Relaxed point defects in Sc8SnGa3Ag4 (Pm-3m)

Each is one defect in a periodic cell, named by the atoms that it adds and removes. Nearby atoms may have rearranged, and its site needn't be the most stable one. Unless it was free, the lattice is the bulk crystal's, which may come from another functional.

One Ga vacancy (Ag12Ga8Sc24Sn3), relaxed in r2SCAN:
47
Lattice="6.8235 0 -6.8235 0 -6.8235 6.8235 -13.6469 -13.6469 6.8235" pbc="T T T"
Sc 5.091 -1.743 -5.08
Ag 3.412 -3.412 -3.412
Ga 3.411 -0.001 -3.412
Sc -1.699 -8.586 -1.763
Sc 1.728 -1.755 -1.755
Sc 1.733 -5.081 -1.744
Sc 5.091 -5.08 -1.743
Ga -3.412 -10.235 0
Ag -0.001 -10.236 0.015
Sn 0 -6.81 0.014
Ag 3.412 -6.823 0
Ag 0 -3.412 0
Ga 3.411 -3.412 -0.001
Sc -1.754 -11.913 1.734
Sc -1.75 -8.561 1.738
Sc 1.733 -8.567 1.743
Sc -5.125 -11.884 1.763
Sc -5.12 -8.592 1.772
Sc -1.728 -5.068 1.755
Sc 1.743 -5.07 1.753
Ga -6.815 -17.034 3.437
Ag -6.823 -13.662 3.412
Ga -3.412 -13.647 3.412
Ag -0.001 -13.632 3.411
Ga -0.008 -10.26 3.387
Ag -3.444 -10.237 3.409
Ga -3.411 -6.823 3.412
Ag 0 -6.823 3.412
Sc -8.569 -15.38 5.091
Sc -5.069 -15.38 5.09
Sc -8.527 -11.878 5.051
Sc -5.12 -11.875 5.055
Sc -1.75 -11.909 5.086
Sc -5.114 -8.582 5.065
Sc -1.743 -8.577 5.07
Ag -6.823 -17.058 6.808
Ag -3.42 -13.655 6.815
Ag -10.227 -13.639 6.832
Sn -6.823 -13.647 6.823
Ga -3.411 -10.235 6.824
Sn 0 -6.837 6.81
Sc -8.533 -18.711 8.582
Sc -11.897 -15.384 8.561
Sc -8.527 -15.419 8.592
Sc -5.078 -11.914 8.556
Ag -10.203 -17.056 10.237
Sc -11.897 -18.733 11.909
